Relaxed point defects in CuYCl4 (I41/a)

Each is one defect in a periodic cell, named by the atoms that it adds and removes. Nearby atoms may have rearranged, and its site needn't be the most stable one. Unless it was free, the lattice is the bulk crystal's, which may come from another functional.

One Cl vacancy (Cl39Cu10Y10, charge +1), relaxed in r2SCAN:
59
Lattice="9.5203 3.1734 -6.5706 -3.1734 9.5203 -6.5706 9.5203 3.1734 6.5706" pbc="T T T"
Cl 7.412 12.47 -10.455
Cl 10.595 12.531 -9.26
Cl 8.49 9.703 -9.241
Y 6.356 11.047 -8.218
Cu 9.544 7.96 -8.133
Cl 4.945 8.966 -7.178
Cl 7.753 6.857 -7.117
Cl 11.263 8.997 -6.959
Cl 4.915 5.845 -5.986
Cl 1.458 9.971 -6.005
Cl 7.804 10.019 -5.989
Cl 7.712 3.712 -5.922
Cl 11.388 5.764 -5.914
Cl 5.05 12.131 -5.928
Cl 11.343 12.108 -5.938
Cu 9.123 11.9 -5.787
Y 12.906 7.822 -5.026
Cu 3.239 11.041 -4.977
Cu 3.185 4.746 -4.894
Cu 9.527 4.752 -4.885
Y 0.013 7.938 -4.929
Y 6.37 7.926 -4.922
Y 12.691 14.28 -4.922
Cl 4.221 2.95 -3.885
Cl 2.108 6.516 -3.86
Cl 8.534 6.584 -3.861
Cl 4.281 9.305 -3.862
Cl 14.791 12.874 -3.876
Cl 8.381 12.868 -3.835
Cl 13.71 9.317 -2.781
Cl 7.423 2.94 -2.668
Cl 5.32 6.542 -2.7
Cl 11.593 6.807 -2.722
Cl 7.568 9.374 -2.724
Cl 11.599 12.846 -2.72
Cl 1.07 3.005 -2.602
Cu 6.363 4.745 -1.76
Cu 12.667 4.891 -1.733
Cu 12.677 11.081 -1.692
Y 3.169 1.537 -1.633
Y 3.168 7.92 -1.644
Y 15.846 7.948 -1.594
Cu 6.364 11.045 -1.635
Y 9.391 7.819 -1.46
Cl 10.953 3.734 -0.661
Cl 10.852 9.962 -0.724
Cl 4.646 3.632 -0.627
Cl 14.435 5.827 -0.603
Cl 4.558 10.029 -0.601
Cl 8.124 12.149 -0.575
Cl 8.061 5.736 -0.504
Cl 4.625 6.841 0.546
Cl 10.893 6.824 0.662
Cl 8.088 8.987 0.655
Cu 6.309 7.918 1.694
Y 9.47 4.768 1.773
Cl 5.349 3.284 2.697
Cl 7.389 6.174 2.765
Cl 8.442 3.368 3.965

One Cl vacancy (Cl39Cu10Y10, charge -1), relaxed in r2SCAN:
59
Lattice="9.5203 3.1734 -6.5706 -3.1734 9.5203 -6.5706 9.5203 3.1734 6.5706" pbc="T T T"
Cl 7.424 12.569 -10.473
Cl 8.459 9.822 -9.184
Cl 10.608 12.563 -9.249
Cu 9.49 8.011 -8.196
Y 6.317 11.187 -8.219
Cl 7.781 6.852 -7.158
Cl 5.153 9.088 -7.149
Cl 11.295 9.05 -7.118
Cl 4.943 5.915 -6.001
Cl 11.298 5.861 -6.002
Cl 1.404 10.081 -5.969
Cl 7.681 3.725 -5.93
Cl 5.032 12.187 -5.901
Cl 11.345 12.181 -5.938
Cl 8.061 9.93 -5.745
Cu 9.509 4.795 -5.001
Cu 3.167 4.858 -4.954
Y 0.014 8.012 -4.932
Y 6.368 8.01 -4.94
Y 12.669 7.981 -4.891
Cu 3.184 11.143 -4.937
Y 12.623 14.259 -4.887
Cu 9.958 9.435 -4.552
Cl 4.263 3.108 -3.888
Cl 2.091 6.606 -3.883
Cl 8.469 6.583 -3.888
Cl 4.247 9.377 -3.87
Cl 8.465 13.017 -3.89
Cl 14.805 12.963 -3.883
Cu 11.484 9.782 -2.92
Cl 1.09 3.125 -2.703
Cl 7.423 3.061 -2.655
Cl 11.632 6.546 -2.7
Cl 5.256 6.585 -2.696
Cl 13.775 9.439 -2.717
Cl 11.647 12.972 -2.655
Cl 7.372 9.319 -2.583
Y 3.194 1.62 -1.72
Y 9.533 7.981 -1.66
Cu 6.328 4.841 -1.615
Cu 12.68 4.786 -1.627
Y 3.176 8.014 -1.576
Y 15.836 7.981 -1.63
Cu 6.358 11.173 -1.608
Cl 10.929 10.075 -0.662
Cl 4.566 3.726 -0.601
Cl 10.941 3.682 -0.578
Cl 8.145 5.85 -0.576
Cl 14.45 5.869 -0.586
Cl 4.58 10.11 -0.588
Cl 8.154 12.209 -0.61
Cl 4.617 6.899 0.585
Cl 10.948 6.902 0.574
Cl 8.171 9.043 0.675
Y 9.572 4.817 1.688
Cu 6.347 8.006 1.66
Cl 5.301 3.395 2.702
Cl 7.41 6.193 2.697
Cl 8.481 3.46 3.944

One Y vacancy (Cl40Cu10Y9, charge -3), relaxed in r2SCAN:
59
Lattice="9.5203 3.1734 -6.5706 -3.1734 9.5203 -6.5706 9.5203 3.1734 6.5706" pbc="T T T"
Cl 7.414 12.511 -10.454
Cl 10.628 12.507 -9.26
Cl 8.46 9.748 -9.192
Cu 9.508 7.894 -8.292
Y 6.314 11.208 -8.131
Cl 5.053 8.876 -7.237
Cl 11.291 9.045 -7.17
Cl 7.827 13.096 -7.178
Cl 7.825 6.853 -7.074
Cl 4.872 12.126 -6.138
Cl 7.748 3.689 -5.98
Cl 5.018 5.808 -5.953
Cl 11.288 5.835 -5.98
Cl 1.325 10.062 -5.953
Cl 7.735 10.033 -5.892
Cl 11.302 12.172 -5.934
Cu 3.148 4.768 -5.087
Cu 3.195 11.101 -5.094
Y 12.701 7.907 -4.953
Y 12.684 14.311 -4.953
Cu 9.518 4.761 -4.937
Y -0.03 7.929 -4.911
Y 6.37 7.944 -4.908
Cu 9.523 11.13 -4.772
Cl 4.247 2.979 -3.971
Cl 2.105 6.542 -3.926
Cl 8.444 6.53 -3.885
Cl 4.234 9.327 -3.927
Cl 10.565 9.262 -3.912
Cl 14.817 12.954 -3.91
Cl 8.498 12.81 -3.732
Cl 7.427 3.072 -2.789
Cl 11.611 6.452 -2.791
Cl 1.182 3.075 -2.686
Cl 5.235 6.536 -2.691
Cl 13.636 9.225 -2.626
Cl 7.401 9.298 -2.622
Cl 11.749 12.995 -2.627
Y 3.071 1.561 -1.729
Y 15.964 7.959 -1.732
Cu 6.349 11.148 -1.721
Cu 6.385 4.752 -1.565
Cu 12.649 4.77 -1.566
Y 9.545 7.835 -1.564
Y 3.172 7.935 -1.647
Cu 12.688 11.108 -1.646
Cl 4.53 3.705 -0.671
Cl 14.503 5.817 -0.67
Cl 10.807 10.164 -0.665
Cl 8.033 5.944 -0.605
Cl 4.568 9.997 -0.6
Cl 8.033 12.188 -0.504
Cl 10.993 6.917 0.435
Cl 4.562 6.871 0.635
Cl 8.127 9.01 0.68
Cu 6.337 7.912 1.801
Cl 5.269 3.369 2.598
Cl 7.363 6.234 2.842
Cl 8.333 3.277 3.885

One Cu vacancy (Cl40Cu9Y10, charge -1), relaxed in r2SCAN:
59
Lattice="9.5203 3.1734 -6.5706 -3.1734 9.5203 -6.5706 9.5203 3.1734 6.5706" pbc="T T T"
Cl 7.415 12.414 -10.476
Cl 8.46 9.627 -9.271
Cl 10.576 12.481 -9.24
Y 6.383 11.1 -8.286
Cu 9.525 7.888 -8.186
Cl 7.721 6.852 -7.17
Cl 4.973 9.008 -7.192
Cl 11.319 8.987 -7.19
Cl 7.659 3.693 -5.957
Cl 11.387 5.826 -5.956
Cl 4.923 5.854 -5.954
Cl 1.431 10.01 -5.953
Cl 7.763 10.047 -5.997
Cl 4.978 12.17 -5.97
Cl 11.316 12.177 -5.969
Cu 3.154 4.752 -4.934
Y -0.041 7.936 -4.918
Y 6.393 7.93 -4.918
Y 12.692 7.889 -4.943
Cu 3.2 11.112 -4.931
Cu 9.518 11.13 -4.932
Y 12.7 14.325 -4.942
Cl 4.234 2.999 -3.864
Cl 2.105 6.548 -3.891
Cl 8.456 6.622 -3.906
Cl 4.244 9.313 -3.892
Cl 10.616 9.359 -3.908
Cl 8.458 12.907 -3.892
Cl 14.773 12.851 -3.908
Cl 1.069 2.968 -2.674
Cl 7.429 2.96 -2.691
Cl 5.295 6.557 -2.671
Cl 11.617 6.56 -2.691
Cl 13.772 9.307 -2.67
Cl 7.412 9.412 -2.7
Cl 11.62 12.905 -2.668
Cu 6.39 4.761 -1.678
Cu 12.651 4.756 -1.679
Y 9.487 7.936 -1.715
Y 3.18 1.62 -1.575
Y 3.176 7.931 -1.645
Y 15.865 7.898 -1.576
Cu 12.694 11.105 -1.647
Cu 6.347 11.15 -1.609
Cl 4.653 3.696 -0.591
Cl 10.903 3.693 -0.618
Cl 8.137 5.825 -0.616
Cl 14.389 5.821 -0.591
Cl 10.897 10.028 -0.621
Cl 4.55 10.053 -0.621
Cl 8.15 12.186 -0.6
Cl 4.559 6.863 0.601
Cl 10.893 6.868 0.601
Cl 8.109 8.993 0.573
Y 9.522 4.759 1.64
Cu 6.357 7.91 1.64
Cl 5.288 3.344 2.707
Cl 7.412 6.129 2.679
Cl 8.457 3.377 3.897

One interstitial Cl atom (Cl41Cu10Y10, charge -1), relaxed in r2SCAN:
61
Lattice="9.5203 3.1734 -6.5706 -3.1734 9.5203 -6.5706 9.5203 3.1734 6.5706" pbc="T T T"
Cl 7.37 12.407 -10.502
Cl 8.438 9.655 -9.284
Cl 10.543 12.459 -9.143
Cu 9.586 7.924 -8.263
Y 6.218 10.995 -8.291
Cl 11.396 8.911 -7.254
Cl 7.827 6.921 -7.136
Cl 4.875 8.949 -7.142
Cl 4.975 5.812 -6.022
Cl 7.718 10.047 -6.012
Cl 7.745 3.719 -5.936
Cl 11.301 5.829 -5.904
Cl 1.384 10.022 -5.904
Cl 11.579 11.847 -5.856
Cl 4.923 12.141 -5.943
Cu 3.141 4.753 -4.965
Cu 9.557 11.106 -4.977
Y 12.362 14.387 -5.05
Cu 9.514 4.724 -4.905
Y -0.035 7.914 -4.912
Y 6.35 7.934 -4.916
Y 12.729 7.948 -4.916
Cu 3.155 11.128 -4.893
Cl 8.46 6.522 -3.869
Cl 2.135 6.602 -3.934
Cl 10.554 9.243 -3.926
Cl 4.237 9.339 -3.873
Cl 14.648 12.853 -3.905
Cl 8.289 12.524 -3.681
Cl 4.39 3.394 -3.605
Cl 1.135 2.907 -2.705
Cl 7.392 2.949 -2.698
Cl 5.317 6.552 -2.701
Cl 7.396 9.32 -2.693
Cl 13.775 9.397 -2.722
Cl 11.534 12.959 -2.71
Cl 11.698 6.546 -2.577
Y 15.995 8.072 -1.722
Cu 12.627 11.13 -1.695
Y 3.166 1.588 -1.571
Cu 6.356 4.722 -1.627
Y 3.234 7.924 -1.643
Y 9.483 7.918 -1.646
Cu 6.32 11.131 -1.618
Cu 12.715 4.742 -1.5
Cl 14.935 5.818 -1.014
Cl 10.557 3.676 -0.859
Cl 10.844 10.096 -0.669
Cl 8.077 5.854 -0.584
Cl 4.626 9.98 -0.578
Cl 4.602 3.626 -0.508
Cl 8.087 12.213 -0.525
Cl 4.707 6.748 0.548
Cl 8.034 9.079 0.563
Cl 10.696 7.089 0.686
Cl 12.841 4.769 0.827
Y 9.708 4.666 1.58
Cu 6.329 7.961 1.692
Cl 5.356 3.508 2.589
Cl 7.56 6.214 2.656
Cl 8.478 3.405 3.87

One interstitial Y atom (Cl40Cu10Y11, charge +3), loosely relaxed in r2SCAN:
61
Lattice="9.5203 3.1734 -6.5706 -3.1734 9.5203 -6.5706 9.5203 3.1734 6.5706" pbc="T T T"
Cl 7.445 12.476 -10.391
Cl 10.599 12.601 -9.23
Cl 8.65 9.739 -8.984
Y 6.265 11.146 -8.214
Cl 7.296 6.941 -7.405
Cl 7.797 13.1 -7.103
Cl 4.849 9.083 -7.05
Y 9.581 7.851 -6.538
Cl 1.444 10.105 -5.982
Cl 4.955 12.165 -5.984
Cl 7.708 3.761 -5.94
Cl 4.831 5.756 -5.93
Cl 7.794 9.894 -5.856
Cl 11.365 12.132 -5.936
Cl 11.393 5.944 -5.769
Cu 9.585 4.619 -4.985
Cu 3.191 11.138 -4.964
Cu 9.49 11.284 -4.974
Y 6.052 7.884 -4.851
Y 0.093 8.058 -4.919
Cu 3.079 4.789 -4.777
Y 13.045 8.086 -4.844
Y 12.672 14.309 -4.849
Cl 8.457 6.666 -4.238
Cl 10.623 9.208 -4.191
Cl 2.176 6.716 -3.901
Cl 14.819 12.898 -3.765
Cl 8.458 12.981 -3.806
Cl 4.197 3.047 -3.742
Cl 4.305 9.539 -3.747
Cu -1 4.531 -3.269
Cl 7.413 3.044 -2.694
Cl 11.626 12.893 -2.682
Cl 5.272 6.579 -2.647
Cl 11.629 6.64 -2.569
Cl 7.484 9.3 -2.605
Cl 13.85 9.383 -2.646
Cl 0.889 3.19 -2.315
Y 3.257 1.637 -1.611
Cu 6.355 4.819 -1.623
Cu 12.593 4.793 -1.646
Y 15.757 7.692 -1.557
Y 3.274 8.179 -1.621
Cu 6.452 11.131 -1.628
Cu 12.72 11.135 -1.628
Y 9.563 7.975 -1.524
Cl 2.234 5.814 -0.755
Cl 8.223 5.82 -0.722
Cl 10.928 10.086 -0.657
Cl 4.721 3.688 -0.462
Cl 4.648 10.172 -0.477
Cl 8.141 12.303 -0.534
Cl 14.361 5.748 -0.436
Cl 4.749 7.006 0.608
Cl 8.218 9.087 0.711
Cl 10.854 6.863 0.786
Y 9.542 4.661 1.588
Cu 6.443 8.089 1.708
Cl 7.35 5.987 2.518
Cl 5.276 3.235 2.831
Cl 8.502 3.392 3.926

One interstitial Cu atom (Cl40Cu11Y10, charge +1), relaxed in r2SCAN:
61
Lattice="9.5203 3.1734 -6.5706 -3.1734 9.5203 -6.5706 9.5203 3.1734 6.5706" pbc="T T T"
Cl 7.407 12.509 -10.462
Cl 10.586 12.52 -9.266
Cl 8.451 9.744 -9.222
Cu 9.432 7.885 -8.253
Y 6.291 11.14 -8.274
Cl 11.437 8.886 -7.322
Cl 7.708 6.871 -7.151
Cl 4.97 8.995 -7.177
Cl 7.749 3.708 -5.978
Cl 4.932 5.801 -5.971
Cu 9.639 9.109 -6.04
Cl 1.413 10.027 -5.989
Cl 4.956 12.163 -5.994
Cl 11.349 12.158 -6.012
Cl 11.329 5.849 -5.945
Cl 7.654 10.085 -5.877
Cu 3.187 11.093 -4.995
Cu 3.147 4.754 -4.905
Cu 9.531 4.769 -4.936
Y -0.006 7.948 -4.943
Y 6.276 7.865 -4.888
Y 12.821 7.883 -4.883
Cu 9.562 11.348 -4.923
Y 12.692 14.316 -4.931
Cl 4.223 2.986 -3.863
Cl 2.114 6.579 -3.919
Cl 8.478 6.573 -3.906
Cl 10.638 9.345 -3.93
Cl 4.261 9.355 -3.886
Cl 14.788 12.897 -3.898
Cl 8.411 12.919 -3.844
Cl 1.049 2.968 -2.675
Cl 7.392 3.014 -2.714
Cl 5.269 6.527 -2.681
Cl 11.636 6.564 -2.665
Cl 7.429 9.311 -2.671
Cl 13.773 9.319 -2.675
Cl 11.619 12.881 -2.709
Y 3.214 8.017 -1.701
Cu 6.376 11.109 -1.654
Y 3.188 1.595 -1.622
Cu 6.338 4.765 -1.627
Cu 12.664 4.757 -1.632
Y 9.507 7.912 -1.595
Y 15.863 7.89 -1.632
Cu 12.703 11.122 -1.636
Cl 4.623 3.666 -0.559
Cl 10.909 3.668 -0.591
Cl 8.108 5.82 -0.596
Cl 14.452 5.81 -0.577
Cl 10.904 10.034 -0.638
Cl 4.586 10.068 -0.605
Cl 8.13 12.187 -0.595
Cl 4.549 6.875 0.594
Cl 10.898 6.857 0.618
Cl 8.124 8.998 0.628
Y 9.48 4.771 1.643
Cu 6.325 7.929 1.637
Cl 5.312 3.303 2.724
Cl 7.389 6.157 2.7
Cl 8.454 3.358 3.878

Y in place of one Cu atom (Cl40Cu9Y11, charge +2), relaxed in r2SCAN:
60
Lattice="9.5203 3.1734 -6.5706 -3.1734 9.5203 -6.5706 9.5203 3.1734 6.5706" pbc="T T T"
Cl 7.597 12.34 -10.356
Cl 8.473 9.619 -9.187
Cl 10.597 12.463 -9.246
Cu 9.541 7.876 -8.213
Y 6.378 11.061 -8.128
Cl 5.01 8.901 -7.215
Cl 11.339 9.012 -7.186
Cl 7.758 13.15 -7.083
Cl 8.095 6.523 -6.993
Cl -1.727 9.33 -6.996
Cl 11.463 6.015 -6.074
Cl 5.06 5.824 -5.992
Cl 1.299 10.048 -5.997
Cl 11.212 12.084 -5.962
Cl 4.899 12.162 -6.047
Cl 7.741 9.952 -5.94
Cu 3.263 4.723 -5.041
Y 12.809 8.108 -5.001
Cu 3.086 11.158 -5.041
Y 12.574 14.109 -4.996
Y 9.517 4.77 -4.921
Y 0.17 7.825 -4.87
Y 6.168 8.052 -4.862
Cu 9.478 11.017 -4.816
Cl 4.329 2.984 -3.92
Cl 2.19 6.457 -3.902
Cl 10.579 9.219 -3.868
Cl 4.144 9.42 -3.897
Cl 14.803 12.994 -3.868
Cl 8.254 6.705 -3.774
Cl 8.468 12.83 -3.81
Cl 7.758 3.334 -2.859
Cl 11.272 6.186 -2.859
Cl 1.132 3.004 -2.776
Cl 5.262 6.585 -2.673
Cl 13.657 9.266 -2.647
Cl 7.392 9.427 -2.618
Cl 11.728 12.949 -2.65
Y 3.219 1.615 -1.733
Y 15.822 7.908 -1.728
Cu 12.692 11.108 -1.654
Cu 12.634 4.738 -1.643
Cu 6.402 4.79 -1.645
Y 3.167 7.932 -1.646
Y 9.488 7.982 -1.552
Cu 6.32 11.168 -1.64
Cl 4.662 3.716 -0.671
Cl 14.376 5.81 -0.669
Cl 4.522 10.03 -0.614
Cl 10.854 10.141 -0.646
Cl 8.103 5.893 -0.509
Cl 17.103 6.671 0.496
Cl 10.973 6.885 0.521
Cl 4.654 6.961 0.611
Cl 8.126 9.089 0.632
Y 9.525 4.765 1.642
Cu 6.389 8.026 1.754
Cl 5.19 3.368 2.654
Cl 7.398 6.214 2.762
Cl 8.393 3.352 3.798

Cu in place of one Y atom (Cl40Cu11Y9, charge -2), loosely relaxed in r2SCAN:
60
Lattice="9.5203 3.1734 -6.5706 -3.1734 9.5203 -6.5706 9.5203 3.1734 6.5706" pbc="T T T"
Cl 7.426 12.516 -10.389
Cl 10.651 12.505 -9.273
Cl 8.484 9.746 -9.173
Cu 9.501 7.88 -8.278
Y 6.335 11.111 -8.146
Cl 5.014 8.912 -7.211
Cl 8.049 13.009 -7.156
Cl 11.293 9.036 -7.15
Cl 7.818 6.865 -7.034
Cl 4.976 12.16 -6.078
Cl 4.965 5.822 -5.958
Cl 1.386 10.043 -5.956
Cl 7.747 3.704 -5.927
Cl 11.3 5.816 -5.923
Cl 7.732 10.028 -5.874
Cl 11.294 12.168 -5.929
Cu 3.117 4.716 -5.012
Cu 3.235 11.151 -5.019
Cu 9.523 4.76 -4.89
Y -0.011 7.937 -4.906
Y 6.356 7.931 -4.902
Y 12.705 7.918 -4.947
Y 12.69 14.297 -4.945
Cu 9.55 11.134 -4.709
Cl 4.245 2.967 -3.948
Cl 2.099 6.524 -3.915
Cl 4.245 9.34 -3.914
Cl 10.549 9.251 -3.891
Cl 14.839 12.955 -3.889
Cl 8.441 6.519 -3.816
Cl 8.475 12.799 -3.707
Cl 7.439 3.036 -2.723
Cl 5.218 6.535 -2.704
Cl 11.604 6.487 -2.72
Cl 1.183 3.055 -2.636
Cl 13.657 9.239 -2.64
Cl 7.384 9.296 -2.604
Cl 11.736 12.973 -2.639
Y 3.076 1.533 -1.689
Cu 6.265 4.702 -1.698
Cu 12.779 4.818 -1.698
Y 15.971 7.985 -1.692
Cu 12.693 11.104 -1.69
Cu 6.361 11.157 -1.705
Y 3.177 7.931 -1.613
Y 9.525 7.928 -1.576
Cl 4.514 3.678 -0.639
Cl 14.528 5.84 -0.639
Cl 7.822 6.027 -0.583
Cl 4.573 10.003 -0.578
Cl 10.85 10.123 -0.642
Cl 8.048 12.177 -0.467
Cu 9.532 4.77 -0.173
Cl 10.892 6.883 0.495
Cl 4.576 6.874 0.642
Cl 8.136 9.017 0.696
Cu 6.325 7.901 1.854
Cl 5.277 3.377 2.623
Cl 7.396 6.24 2.87
Cl 8.342 3.292 3.933
